Relaxed structures from a DFT study of interstitial H near the interface of amorphous Al2O3 on amorphous SiO2

They can include metastable forms and reference structures, such as a clean host or a free molecule. Learned potentials proposed many of the starting structures, and made any amorphous part.

A periodic cell (Al52HO148Si35, net moment 1 μB), relaxed in r2SCAN:
236
Lattice="11 0 0 0 11 0 0 0 24.3453" pbc="T T T"
Al 2.365 8.451 0.015
Al 5.378 0.994 0.086
Al 2.471 2.844 0.095
O 2.797 6.495 0.111
O 0.983 1.93 0.287
Si 7.097 7.402 0.278
O 4.083 2.147 0.394
Si 8.861 5.151 0.429
O 4.175 8.765 0.38
Al 5.939 4.811 0.615
O 2.355 10.359 0.579
Al 0.813 0.214 0.759
Al 10.498 2.804 0.851
O 9.444 1.514 1.194
O 7.607 4.355 1.155
O 6.033 6.538 1.22
Al 9.846 7.769 1.224
O 8.078 8.304 1.256
H 3.491 4.967 1.591
O 9.524 6.046 1.647
Al 3.79 10.073 1.608
O 5.116 0.25 1.731
O 1.861 8.074 1.69
O 2.579 3.408 1.812
Al 2.394 6.407 1.929
Al 4.182 2.788 2.14
O 5.41 4.005 2.073
O 10.896 3.507 2.425
O 0.603 10.88 2.522
Al 8.509 1.262 2.586
O 10.512 8.526 2.608
O 1.194 5.509 2.838
Al 7.427 9.088 2.843
O 7.492 10.831 2.782
Al 1.243 9.214 2.897
Al 7.111 4.098 3.012
Al 10.316 5.139 2.97
Al 5.411 6.812 2.961
O 5.815 8.484 2.983
O 7.089 2.26 3.132
Al 1.499 3.667 3.222
O 3.059 9.916 3.194
Al 5.939 0.844 3.283
O 3.651 6.562 3.264
O 4.407 1.947 3.663
O 8.742 4.401 3.68
O 6.319 5.591 3.925
Al 0.308 0.87 3.951
O 9.59 1.348 3.994
O 1.627 2 3.992
O 8.4 8.375 4.097
O 10.216 6.241 4.328
Al 10.204 7.973 4.341
O 2.75 4.095 4.44
O 0.981 8.545 4.526
Al 3.868 10.291 4.707
O 5.563 10.814 4.699
Al 3.034 5.774 4.814
Al 3.155 2.346 5.014
Al 9.155 5.17 5.346
Al 9.393 2.375 5.426
O 10.827 3.373 5.41
O 0.248 10.882 5.474
O 3.01 0.533 5.639
O 3.562 8.804 5.635
O 4.409 5.712 5.85
Al 6.226 5.926 5.768
Al 7.891 8.202 5.807
O 8.003 6.372 5.974
Al 1.873 8.333 5.988
O 8.351 3.645 6.06
O 7.983 10.032 6.117
Al 6.511 0.022 6.243
O 1.991 6.594 6.154
O 6.11 7.719 6.178
O 9.842 8.328 6.197
Al 9.698 10.424 6.457
Al 1.598 0.154 6.604
O 6.557 1.66 6.633
O 3.531 2.973 6.701
O 9.503 1.237 6.751
O 10.289 5.49 6.753
Al 4.731 8.513 6.912
Al 10.982 3.941 7.039
O 6.103 4.597 7.047
Al 7.106 3.165 7.174
Al 4.342 4.557 7.291
O 5.607 9.985 7.275
O 1.682 9.517 7.368
Al 9.822 6.927 7.632
O 1.265 1.466 7.712
O 1.553 4.241 7.693
Al 1.844 5.954 7.878
O 10.121 10.482 8.201
Al 10.507 1.319 8.348
Al 2.519 2.812 8.263
O 10.128 3.117 8.384
O 3.553 5.887 8.357
O 0.463 6.984 8.476
O 8.752 8.128 8.53
O 3.99 8.757 8.543
O 8.704 5.703 8.765
O 7.362 3.296 8.977
O 4.252 3.622 8.993
Al 2.423 9.395 9.03
Al 5.702 9.619 9.017
Al 8.928 9.719 9.243
O 7.317 10.406 9.337
Al 8.981 4.056 9.354
Al 7.735 7.006 9.423
O 6.213 7.93 9.641
O 5.047 0.133 9.727
Al 5.832 3.66 9.849
O 1.921 2.736 9.95
O 2.42 10.871 9.982
Al 3.719 5.345 10.148
O 10.826 1.044 10.191
O 1.753 5.465 10.167
Al 0.678 6.894 10.254
O 1.893 8.223 10.324
O 5.618 5.301 10.411
Al 6.662 0.663 10.526
Al 1.573 1.25 10.831
O 8.287 1.242 10.942
O 9.786 4.168 10.901
O 9.513 9.88 10.854
O 5.905 2.421 11.124
O 4.001 6.877 11.144
Al 4.02 10.844 11.124
Si 9.644 0.427 11.221
O 7.777 6.758 11.157
Al 5.857 6.983 11.243
O 10.317 7.268 11.194
Al 1.505 3.97 11.278
Si 2.931 7.996 11.637
O 3.313 4.165 11.693
O 3.69 9.337 11.892
O 5.807 10.934 11.955
O 3.078 0.994 12.083
O 0.935 2.382 12.206
O 7.588 4 12.236
Si 9.054 7.09 12.161
Si 9.171 4.305 12.396
Si 6.431 2.984 12.613
O 0.895 4.975 12.601
O 10.183 0.633 12.733
O 1.991 7.396 12.786
O 6.017 7.788 12.804
O 9.258 5.765 13.062
O 8.589 8.269 13.158
Si 10.779 2.025 13.327
O 5.306 3.894 13.341
Si 3.698 4.045 13.29
O 9.72 3.209 13.418
Si 6.094 0.265 13.515
O 6.853 1.714 13.527
Si 1.631 6 13.573
Si 3.237 1.121 13.718
Si 7.092 8.435 13.809
O 3.111 2.707 14.018
O 3.061 5.327 14.053
O 6.903 10.04 14.135
O 4.652 0.515 14.201
O 2.128 0.227 14.464
O 0.666 6.427 14.773
O 0.159 1.774 14.869
O 7.05 7.745 15.271
Si 1.056 0.656 15.604
O 0.221 10.402 16.136
Si 10.971 6.545 16.206
O 9.787 5.461 16.444
O 10.33 8.018 16.436
O 1.827 1.319 16.835
Si 6.861 7.865 16.863
O 5.391 7.308 17.244
O 1.13 6.305 17.296
O 7.074 9.443 17.317
Si 10.674 9.368 17.251
O 8.149 1.211 17.603
O 7.792 6.756 17.587
O 1.706 3.759 17.68
Si 8.838 5.547 17.765
O 3.201 8.355 17.92
O 8.191 4.042 17.964
O 9.434 9.999 18.049
Si 1.866 2.234 18.143
Si 7.954 10.613 18.08
Si 1.857 5.257 18.262
O 3.412 5.714 18.281
Si 4.209 7.138 18.297
O 0.711 9.024 18.425
Si 8.007 2.544 18.591
O 3.301 2.021 18.868
O 9.758 6.088 18.993
Si 2.196 9.017 18.992
O 0.75 1.72 19.228
O 6.518 2.312 19.227
O 2.619 10.526 19.285
O 7.289 10.797 19.561
O 1.115 5.239 19.714
Si 3.332 0.803 19.938
O 9.054 2.444 19.852
O 4.709 7.295 19.851
O 4.836 0.415 20.233
Si 6.334 0.979 20.154
Si 10.676 5.752 20.285
O 2.313 8.116 20.335
Si 0.806 1.405 20.838
O 9.725 4.719 21.076
Si 3.636 7.518 21.056
O 2.397 1.251 21.213
Si 9.584 3.149 21.227
O 0 0.111 21.346
O 0.001 6.847 21.391
O 0.077 2.626 21.594
O 6.62 1.388 21.662
O 3.326 6.167 21.873
O 4.254 8.599 22.088
O 9.877 8.973 22.113
O 8.569 2.859 22.445
Si 10.993 7.895 22.605
Si 10.086 10.502 22.558
O 8.666 0.245 22.707
Si 7.719 1.537 22.819
O 1.483 8.447 22.896
O 2.424 4.127 23.332
Si 3.368 5.42 23.305
O 5.17 10.71 23.331
Si 5.042 9.142 23.357
O 6.438 8.335 23.524
O 4.897 4.973 23.635
O 7.971 6.228 23.894
O 10.491 7.365 24.05
O 10.756 10.453 24.015
O 6.901 1.743 24.192
O 9.972 4.171 24.244

A periodic cell (Al52HO148Si35, net moment 1 μB), relaxed in r2SCAN:
236
Lattice="11 0 0 0 11 0 0 0 24.3453" pbc="T T T"
Al 5.397 1.073 0.07
Al 2.476 2.89 0.066
O 3.91 8.957 0.103
O 0.937 2.036 0.226
Si 7.043 7.48 0.257
O 4.117 2.238 0.39
Si 8.813 5.235 0.421
O 3.053 6.132 0.354
Al 5.925 4.857 0.584
O 2.201 10.617 0.681
Al 10.487 2.909 0.802
Al 0.523 0.401 0.865
O 7.582 4.402 1.139
O 9.642 1.438 1.22
O 6.004 6.591 1.202
Al 9.841 7.79 1.195
O 8.065 8.359 1.226
O 1.849 8.181 1.583
Al 3.728 10.147 1.605
O 5.09 0.327 1.697
O 2.574 3.53 1.748
O 9.454 6.1 1.664
Al 2.369 6.494 1.892
Al 4.153 2.913 2.12
O 5.367 4.15 2.081
O 10.865 3.579 2.39
H 4.961 8.966 2.38
Al 8.531 1.262 2.556
O 10.506 8.521 2.587
O 0.453 10.915 2.596
O 7.486 10.843 2.745
O 1.161 5.593 2.798
Al 7.498 9.105 2.84
Al 5.395 6.689 2.947
Al 1.204 9.285 2.876
O 7.093 2.285 3.023
Al 7.108 4.123 2.997
Al 10.298 5.199 2.959
Al 1.501 3.733 3.139
O 5.938 8.349 3.14
Al 5.904 0.905 3.233
O 3.632 6.553 3.224
O 2.933 10.061 3.207
O 4.4 2.041 3.639
O 8.734 4.432 3.676
O 1.612 2.057 3.926
Al 0.272 0.95 4.003
O 9.534 1.391 4.013
O 6.324 5.562 3.963
O 8.437 8.405 4.108
O 10.209 6.261 4.344
Al 10.216 7.992 4.345
O 2.7 4.151 4.417
O 0.967 8.583 4.506
O 5.524 10.855 4.645
Al 3.809 10.378 4.69
Al 3.011 5.817 4.798
Al 3.116 2.414 4.986
Al 9.128 5.192 5.343
Al 9.344 2.372 5.476
O 10.821 3.291 5.467
O 0.222 10.934 5.506
O 2.975 0.609 5.644
O 3.545 8.864 5.599
O 4.388 5.752 5.838
Al 6.21 5.955 5.786
Al 7.887 8.225 5.81
O 7.993 6.401 5.986
Al 1.861 8.381 5.969
O 8.325 3.676 6.064
O 1.975 6.641 6.139
O 7.961 10.052 6.1
Al 6.488 0.051 6.199
O 6.102 7.748 6.188
O 9.839 8.35 6.21
Al 9.677 10.431 6.477
Al 1.58 0.196 6.622
O 6.54 1.698 6.56
O 3.494 3.027 6.684
O 10.274 5.488 6.745
O 9.437 1.233 6.799
Al 4.714 8.563 6.877
Al 10.957 3.937 7.06
O 6.075 4.628 7.055
Al 7.071 3.189 7.168
Al 4.313 4.591 7.286
O 5.584 10.034 7.253
O 1.677 9.546 7.359
Al 9.802 6.926 7.632
O 1.239 1.494 7.735
O 1.522 4.268 7.708
Al 1.819 5.981 7.852
O 10.119 10.479 8.217
Al 2.498 2.844 8.266
Al 10.48 1.325 8.37
O 10.099 3.122 8.405
O 3.52 5.903 8.355
O 0.441 6.988 8.479
O 8.738 8.131 8.533
O 3.982 8.772 8.514
O 8.68 5.705 8.763
O 7.326 3.297 8.971
O 4.226 3.633 8.988
Al 2.416 9.402 9.02
Al 5.696 9.63 8.997
Al 8.92 9.719 9.255
O 7.31 10.412 9.326
Al 8.946 4.059 9.366
Al 7.715 7.012 9.425
O 6.199 7.943 9.646
O 5.042 0.137 9.72
Al 5.801 3.659 9.857
O 1.903 2.751 9.954
O 2.412 10.877 9.971
Al 3.693 5.357 10.15
O 10.814 1.043 10.205
O 1.738 5.474 10.196
Al 0.664 6.899 10.258
O 1.882 8.23 10.315
O 5.597 5.304 10.413
Al 6.654 0.66 10.527
Al 1.566 1.257 10.825
O 8.275 1.247 10.941
O 9.751 4.171 10.912
O 9.492 9.883 10.87
O 5.893 2.416 11.128
O 3.988 6.889 11.138
Al 4.011 10.844 11.112
Si 9.63 0.431 11.235
O 7.761 6.76 11.159
Al 5.842 6.985 11.249
O 10.301 7.271 11.199
Al 1.496 3.973 11.292
Si 2.915 8.002 11.634
O 3.305 4.163 11.699
O 3.668 9.346 11.893
O 5.801 10.916 11.951
O 3.08 1.012 12.055
O 0.924 2.379 12.21
Si 9.037 7.091 12.167
O 7.569 3.991 12.266
Si 9.152 4.304 12.413
Si 6.415 2.965 12.625
O 0.885 4.965 12.625
O 10.161 0.641 12.748
O 1.98 7.388 12.78
O 5.998 7.76 12.826
O 9.242 5.768 13.069
O 8.566 8.266 13.168
Si 10.772 2.029 13.338
Si 3.684 4.029 13.296
O 9.715 3.215 13.434
O 5.288 3.865 13.359
Si 6.068 0.241 13.516
O 6.835 1.687 13.531
Si 1.634 5.995 13.579
Si 3.211 1.109 13.693
Si 7.071 8.41 13.833
O 3.083 2.691 14.017
O 3.063 5.32 14.058
O 4.62 0.499 14.188
O 6.86 10.013 14.156
O 2.079 0.188 14.378
O 0.692 6.43 14.793
O 0.166 1.774 14.877
O 7.054 7.714 15.295
Si 1.049 0.61 15.56
O 0.166 10.392 16.106
Si 0.009 6.488 16.234
O 9.798 5.427 16.428
O 10.412 7.967 16.513
O 1.916 1.214 16.763
Si 6.866 7.78 16.893
O 1.144 6.143 17.316
O 5.417 7.148 17.253
Si 10.705 9.36 17.266
O 7.062 9.355 17.378
O 8.172 1.124 17.6
O 7.835 6.698 17.61
O 1.58 3.577 17.758
Si 8.867 5.472 17.761
O 3.135 8.05 17.825
O 8.232 3.96 17.92
Si 1.847 2.041 18.129
O 9.438 9.915 18.081
Si 7.959 10.537 18.109
O 3.437 5.459 18.235
Si 1.855 5.082 18.281
Si 4.202 6.905 18.261
O 0.804 9.14 18.414
Si 8.052 2.475 18.566
O 3.26 1.92 18.914
Si 2.302 8.91 18.896
O 9.782 5.943 19.02
O 3.031 10.328 19.045
O 0.745 1.325 19.117
O 6.56 2.283 19.199
O 7.3 10.765 19.589
O 9.103 2.376 19.828
O 1.163 5.155 19.753
O 4.667 7.113 19.814
Si 3.403 0.633 19.893
Si 6.398 0.993 20.183
Si 10.707 5.626 20.311
O 2.337 8.099 20.299
O 4.897 0.499 20.377
Si 0.794 1.159 20.75
Si 3.671 7.527 21.036
O 2.341 0.811 21.128
O 9.782 4.588 21.139
Si 9.743 3 21.196
O 10.791 0.085 21.404
O 0.3 2.568 21.35
O 0.011 6.754 21.393
O 6.804 1.476 21.642
O 4.38 8.746 21.836
O 3.369 6.309 22.03
O 9.836 8.849 22.154
O 8.957 2.514 22.523
Si 10.994 7.797 22.597
Si 9.997 10.369 22.633
O 1.46 8.437 22.84
Si 7.816 1.422 22.873
O 8.528 10.975 22.899
O 2.535 4.061 23.179
Si 4.962 9.268 23.224
Si 3.482 5.353 23.334
O 5.193 10.831 23.26
O 5.045 4.896 23.496
O 6.316 8.424 23.571
O 7.939 6.316 23.88
O 10.541 7.288 24.067
O 10.779 10.343 24.055
O 6.979 1.749 24.214
O 9.903 4.249 24.215
Al 2.108 8.956 24.316

A periodic cell (Al52HO148Si35, charge +1), relaxed in HSE06:
236
Lattice="11 0 0 0 11 0 0 0 24.3453" pbc="T T T"
Al 2.368 8.769 0.024
Al 5.346 0.904 0.127
O 4.403 2.358 0.124
H 5.426 5.664 0.092
Al 2.699 2.867 0.186
Si 7.147 7.326 0.189
O 2.971 6.156 0.32
O 4.194 8.687 0.264
O 1.161 1.991 0.391
Al 5.915 3.52 0.382
Si 8.845 5.07 0.38
O 2.584 10.435 0.685
Al 1.04 0.283 0.846
Al 10.585 2.804 0.825
O 7.589 4.218 1.03
O 6.044 6.573 1.107
O 9.472 1.57 1.19
Al 9.825 7.71 1.223
O 8.075 8.29 1.189
O 9.494 5.975 1.624
O 1.893 8.089 1.619
O 5.114 0.265 1.762
O 2.738 3.492 1.843
Al 4.134 9.77 1.793
Al 2.365 6.415 1.921
O 5.472 3.962 2.065
O 10.954 3.547 2.39
Al 8.537 1.279 2.575
O 10.519 8.514 2.578
O 0.704 10.891 2.566
O 5.636 8.623 2.675
Al 7.368 9.13 2.72
O 7.493 10.862 2.73
Al 5.417 6.826 2.757
Al 4.103 3.447 2.927
Al 7.141 4.154 2.891
Al 1.279 9.193 2.896
Al 10.293 5.122 2.975
O 1.267 5.517 2.982
O 7.122 2.284 3.093
O 3.688 6.5 3.15
Al 1.521 3.661 3.182
O 3.107 9.803 3.235
Al 5.917 0.926 3.284
O 8.732 4.392 3.646
O 6.298 5.666 3.82
O 4.486 2.023 3.856
Al 0.343 0.874 3.982
O 9.633 1.363 3.968
O 8.282 8.374 4.001
O 1.645 2.058 4.06
O 3.014 4.08 4.258
O 10.16 6.265 4.282
Al 10.155 7.993 4.296
O 0.962 8.525 4.511
Al 3.004 5.828 4.744
Al 3.867 10.233 4.748
O 5.546 10.794 4.656
Al 3.165 2.221 5.114
Al 9.114 5.194 5.319
Al 9.39 2.411 5.379
O 10.81 3.438 5.363
O 0.247 10.871 5.475
O 2.984 0.468 5.671
Al 6.183 5.955 5.682
Al 7.851 8.221 5.741
O 3.528 8.755 5.664
O 4.368 5.738 5.79
O 7.95 6.389 5.908
O 8.341 3.66 6.03
Al 1.828 8.305 5.991
O 1.949 6.556 6.108
O 6.071 7.744 6.104
O 9.78 8.354 6.12
O 7.954 10.051 6.06
Al 6.484 0.024 6.217
Al 9.659 10.453 6.418
Al 1.558 0.113 6.647
O 6.531 1.667 6.581
O 9.5 1.266 6.694
O 3.463 3.003 6.688
O 10.245 5.525 6.715
O 6.058 4.595 6.937
Al 4.714 8.491 6.927
Al 10.926 3.973 7.012
Al 7.074 3.178 7.12
O 5.577 9.984 7.246
Al 4.314 4.587 7.255
O 1.65 9.479 7.381
Al 9.787 6.936 7.626
O 1.243 1.472 7.691
O 1.499 4.246 7.667
Al 1.811 5.947 7.878
O 10.079 10.513 8.155
Al 10.478 1.342 8.317
Al 2.473 2.837 8.259
O 10.082 3.135 8.347
O 3.53 5.907 8.307
O 0.435 6.987 8.451
O 8.734 8.15 8.494
O 3.978 8.768 8.543
O 8.679 5.731 8.731
O 7.318 3.334 8.918
O 4.226 3.649 8.95
Al 2.412 9.389 9.042
Al 5.679 9.637 9.001
Al 8.899 9.743 9.209
Al 8.937 4.078 9.323
O 7.288 10.42 9.304
Al 7.722 7.035 9.404
O 6.198 7.943 9.606
O 5.025 0.148 9.703
Al 5.803 3.674 9.821
O 1.904 2.743 9.936
O 2.395 10.881 9.958
Al 3.703 5.361 10.116
O 1.741 5.47 10.109
O 10.806 1.061 10.151
Al 0.654 6.893 10.239
O 1.87 8.217 10.314
O 5.593 5.317 10.367
Al 6.638 0.674 10.503
Al 1.548 1.255 10.816
O 9.496 9.901 10.809
O 8.267 1.254 10.886
O 9.74 4.183 10.865
O 5.893 2.434 11.089
O 7.752 6.767 11.128
O 3.981 6.882 11.114
Al 4.001 10.858 11.103
Si 9.622 0.446 11.178
Al 5.838 6.992 11.214
O 10.284 7.277 11.157
Al 1.502 3.979 11.26
Si 2.918 7.999 11.622
O 3.301 4.179 11.662
O 3.681 9.339 11.841
O 5.78 10.95 11.927
O 3.04 0.983 12.069
Si 9.03 7.096 12.134
O 0.915 2.396 12.181
O 7.568 4.002 12.219
Si 9.148 4.311 12.368
O 0.89 5.016 12.549
Si 6.412 2.986 12.588
O 10.159 0.65 12.685
O 1.992 7.413 12.783
O 5.995 7.787 12.774
O 9.239 5.772 13.026
O 8.561 8.271 13.128
Si 10.757 2.028 13.3
O 5.288 3.894 13.31
Si 3.685 4.049 13.261
O 9.715 3.225 13.387
Si 6.071 0.269 13.488
O 6.832 1.714 13.494
Si 1.625 6.012 13.553
Si 3.217 1.125 13.702
Si 7.065 8.434 13.781
O 3.096 2.712 13.981
O 3.046 5.325 14.024
O 6.874 10.038 14.098
O 4.633 0.523 14.174
O 2.121 0.241 14.472
O 0.123 1.747 14.838
O 0.665 6.419 14.761
O 7.024 7.746 15.241
Si 1.038 0.662 15.599
Si -0.001 6.537 16.206
O 0.245 10.397 16.161
O 9.817 5.455 16.453
O 10.378 8.011 16.46
O 1.785 1.361 16.824
Si 6.873 7.862 16.835
O 5.412 7.305 17.249
O 1.168 6.285 17.278
O 7.111 9.438 17.279
Si 10.711 9.36 17.277
O 7.81 6.754 17.546
O 8.169 1.21 17.623
O 1.696 3.756 17.77
Si 8.848 5.547 17.753
O 8.193 4.045 17.955
O 3.235 8.33 17.959
O 9.459 9.992 18.06
Si 7.976 10.6 18.062
Si 1.858 2.217 18.163
Si 1.873 5.267 18.286
O 3.436 5.692 18.289
Si 4.243 7.107 18.306
O 0.747 9.021 18.459
Si 8.031 2.552 18.593
O 3.296 1.965 18.863
O 9.747 6.093 18.996
Si 2.229 8.971 19.036
O 0.756 1.681 19.251
O 6.565 2.309 19.279
O 2.673 10.463 19.378
O 7.268 10.759 19.524
O 1.132 5.333 19.738
O 9.096 2.498 19.842
O 4.762 7.227 19.859
Si 3.338 0.787 19.97
Si 6.366 0.951 20.157
O 4.85 0.478 20.313
Si 10.68 5.824 20.288
O 2.364 8.028 20.358
Si 0.81 1.416 20.861
O 9.774 4.773 21.107
Si 3.724 7.513 21.07
O 2.394 1.248 21.233
Si 9.614 3.206 21.21
O 10.976 0.152 21.404
O 10.958 6.954 21.379
O 0.086 2.653 21.602
O 6.75 1.256 21.674
O 3.56 6.221 22.041
O 4.316 8.715 21.977
O 9.908 9.044 22.307
O 8.551 2.925 22.407
Si 0.029 7.915 22.661
Si 10.177 10.573 22.696
Si 7.783 1.583 22.826
O 1.553 8.417 22.924
O 8.779 0.348 22.989
O 2.651 3.996 23.241
Si 5.131 9.078 23.288
Si 3.474 5.339 23.375
O 6.48 8.202 23.386
O 5.417 10.623 23.392
O 5.11 4.917 23.815
O 8.094 6.21 23.835
O 6.803 1.951 24.141
O 10.594 7.345 24.103
O 0.009 10.541 24.065
O 10.019 4.143 24.221

A periodic cell (Al52HO148Si35, net moment 1 μB), relaxed in HSE06:
236
Lattice="11 0 0 0 11 0 0 0 24.3453" pbc="T T T"
Al 5.346 1.014 0.14
Al 2.364 8.425 0.066
Al 2.488 2.917 0.164
O 2.863 6.349 0.227
Si 7.108 7.427 0.28
O 1.031 1.964 0.389
Si 8.874 5.16 0.437
O 4.165 8.726 0.373
O 4.067 2.172 0.525
Al 5.977 4.834 0.612
O 2.35 10.303 0.62
Al 0.847 0.228 0.78
Al 10.501 2.814 0.872
O 9.446 1.529 1.215
O 7.625 4.362 1.165
O 6.047 6.556 1.205
Al 9.833 7.766 1.25
O 8.076 8.314 1.276
Al 3.809 10.035 1.622
O 5.123 0.205 1.748
O 9.536 6.042 1.662
O 1.853 8.007 1.717
O 2.625 3.7 1.79
Al 2.373 6.329 1.958
O 5.42 4.115 2.099
Al 4.158 2.953 2.2
O 10.906 3.551 2.421
O 0.603 10.87 2.529
Al 8.495 1.271 2.594
O 10.507 8.532 2.618
O 7.477 10.845 2.801
Al 5.421 6.783 2.944
Al 7.398 9.102 2.857
Al 1.243 9.198 2.895
Al 7.115 4.118 3.018
Al 10.306 5.151 3.009
O 1.177 5.54 2.963
O 5.795 8.466 2.982
O 7.071 2.278 3.112
Al 1.505 3.694 3.215
O 3.675 6.443 3.206
O 3.056 9.885 3.196
Al 5.912 0.87 3.274
O 4.4 1.996 3.649
O 8.743 4.391 3.704
Al 0.306 0.883 3.942
O 1.639 2.007 3.918
O 6.352 5.615 3.946
O 9.586 1.363 3.992
O 8.38 8.4 4.107
O 10.153 6.272 4.34
Al 10.184 7.999 4.351
O 2.752 4.076 4.452
O 0.966 8.557 4.534
Al 3.851 10.296 4.702
O 5.534 10.845 4.697
Al 3.023 5.76 4.8
Al 3.14 2.346 5.007
Al 9.398 2.386 5.426
O 10.855 3.338 5.421
Al 9.119 5.196 5.361
O 0.235 10.901 5.471
O 2.977 0.541 5.616
O 3.551 8.813 5.635
O 4.398 5.715 5.838
Al 6.211 5.947 5.776
Al 7.881 8.221 5.818
O 7.989 6.395 6.02
Al 1.865 8.336 5.987
O 8.364 3.656 6.077
O 1.989 6.597 6.141
O 7.965 10.047 6.122
Al 6.495 0.038 6.239
O 6.097 7.736 6.178
O 9.825 8.35 6.198
Al 9.681 10.44 6.452
Al 1.58 0.156 6.603
O 6.557 1.675 6.618
O 3.516 2.968 6.702
O 10.285 5.49 6.741
O 9.489 1.246 6.75
Al 4.723 8.532 6.906
Al 10.967 3.937 7.037
O 6.088 4.598 7.03
Al 7.101 3.175 7.168
Al 4.329 4.554 7.282
O 5.592 10.004 7.274
O 1.681 9.521 7.366
Al 9.806 6.92 7.629
O 1.257 1.464 7.713
O 1.536 4.24 7.691
Al 1.832 5.95 7.861
O 10.105 10.493 8.192
Al 10.498 1.323 8.341
Al 2.505 2.817 8.258
O 3.535 5.878 8.344
O 10.117 3.119 8.384
O 0.453 6.971 8.471
O 8.748 8.129 8.526
O 3.988 8.757 8.535
O 8.705 5.71 8.762
O 7.35 3.31 8.967
O 4.247 3.626 8.988
Al 2.422 9.392 9.028
Al 5.696 9.613 9.015
Al 8.919 9.721 9.233
Al 8.969 4.061 9.348
O 7.306 10.394 9.339
Al 7.735 7.01 9.422
O 6.21 7.923 9.633
O 5.042 0.119 9.733
Al 5.824 3.658 9.848
O 1.924 2.73 9.948
O 2.414 10.865 9.981
Al 3.711 5.338 10.133
O 10.821 1.041 10.18
O 1.748 5.457 10.172
Al 0.671 6.882 10.25
O 1.887 8.213 10.314
O 5.609 5.298 10.404
Al 6.653 0.647 10.53
Al 1.567 1.244 10.822
O 9.514 9.877 10.838
O 8.279 1.225 10.927
O 9.756 4.164 10.898
O 5.909 2.415 11.119
O 3.995 6.87 11.127
Al 4.01 10.832 11.123
Si 9.639 0.422 11.205
O 7.771 6.752 11.151
Al 5.85 6.974 11.23
O 10.31 7.258 11.191
Al 1.517 3.962 11.281
Si 2.924 7.982 11.625
O 3.316 4.158 11.691
O 3.68 9.322 11.878
O 5.791 10.928 11.956
O 3.067 0.977 12.083
O 0.931 2.372 12.196
Si 9.047 7.079 12.156
O 7.578 3.987 12.257
Si 9.159 4.295 12.395
Si 6.424 2.966 12.614
O 0.902 4.96 12.604
O 10.176 0.628 12.714
O 1.992 7.378 12.775
O 6.007 7.769 12.792
O 9.252 5.755 13.053
O 8.572 8.249 13.158
Si 10.774 2.013 13.313
O 5.299 3.87 13.344
Si 3.696 4.031 13.287
O 9.723 3.201 13.409
Si 6.08 0.25 13.514
O 6.842 1.695 13.524
Si 1.637 5.987 13.57
Si 3.231 1.109 13.714
Si 7.073 8.415 13.802
O 3.105 2.694 14.008
O 3.064 5.314 14.05
O 6.885 10.019 14.124
O 4.642 0.505 14.201
O 2.125 0.217 14.462
O 0.679 6.416 14.774
O 0.145 1.748 14.852
O 7.015 7.729 15.263
Si 1.054 0.65 15.597
Si 10.985 6.538 16.206
O 0.241 10.396 16.154
O 9.802 5.455 16.448
O 10.353 8.012 16.433
O 1.826 1.343 16.807
Si 6.855 7.847 16.857
O 1.14 6.3 17.296
O 5.393 7.294 17.271
O 7.084 9.423 17.301
Si 10.687 9.357 17.257
O 8.149 1.194 17.592
O 7.794 6.736 17.563
O 1.695 3.764 17.692
Si 8.838 5.53 17.756
O 8.192 4.024 17.939
O 3.2 8.325 17.938
O 9.437 9.986 18.038
Si 1.864 2.235 18.127
Si 7.957 10.596 18.064
Si 1.852 5.256 18.273
O 3.412 5.695 18.297
Si 4.21 7.115 18.318
O 0.715 9.009 18.438
Si 8.008 2.53 18.574
O 3.295 2.019 18.85
O 9.736 6.067 19
Si 2.202 9.006 19
O 0.747 1.711 19.2
O 6.523 2.297 19.214
O 2.631 10.52 19.246
O 7.276 10.777 19.534
O 1.103 5.258 19.717
O 9.052 2.443 19.833
Si 3.326 0.796 19.912
O 4.703 7.268 19.87
Si 6.332 0.962 20.133
O 4.83 0.42 20.214
Si 10.658 5.746 20.292
O 2.33 8.135 20.361
Si 0.796 1.399 20.805
H 6.581 5.071 20.828
O 9.719 4.704 21.081
Si 3.65 7.53 21.082
O 2.381 1.225 21.18
Si 9.579 3.133 21.215
O 10.962 0.12 21.3
O 10.97 6.837 21.407
O 6.631 1.339 21.644
O 0.078 2.621 21.566
O 3.355 6.209 21.948
O 4.295 8.633 22.069
O 9.916 8.982 22.132
O 8.572 2.82 22.432
Si 10.099 10.519 22.548
Si 10.995 7.877 22.628
O 8.662 0.22 22.739
Si 7.708 1.509 22.814
O 1.504 8.356 22.944
O 2.479 4.079 23.275
Si 3.412 5.378 23.33
Si 5.036 9.162 23.367
O 5.104 10.732 23.386
O 6.448 8.382 23.546
O 4.942 4.925 23.629
O 7.978 6.24 23.91
O 10.825 10.528 23.971
O 10.464 7.377 24.07
O 6.871 1.735 24.172
O 9.971 4.17 24.248
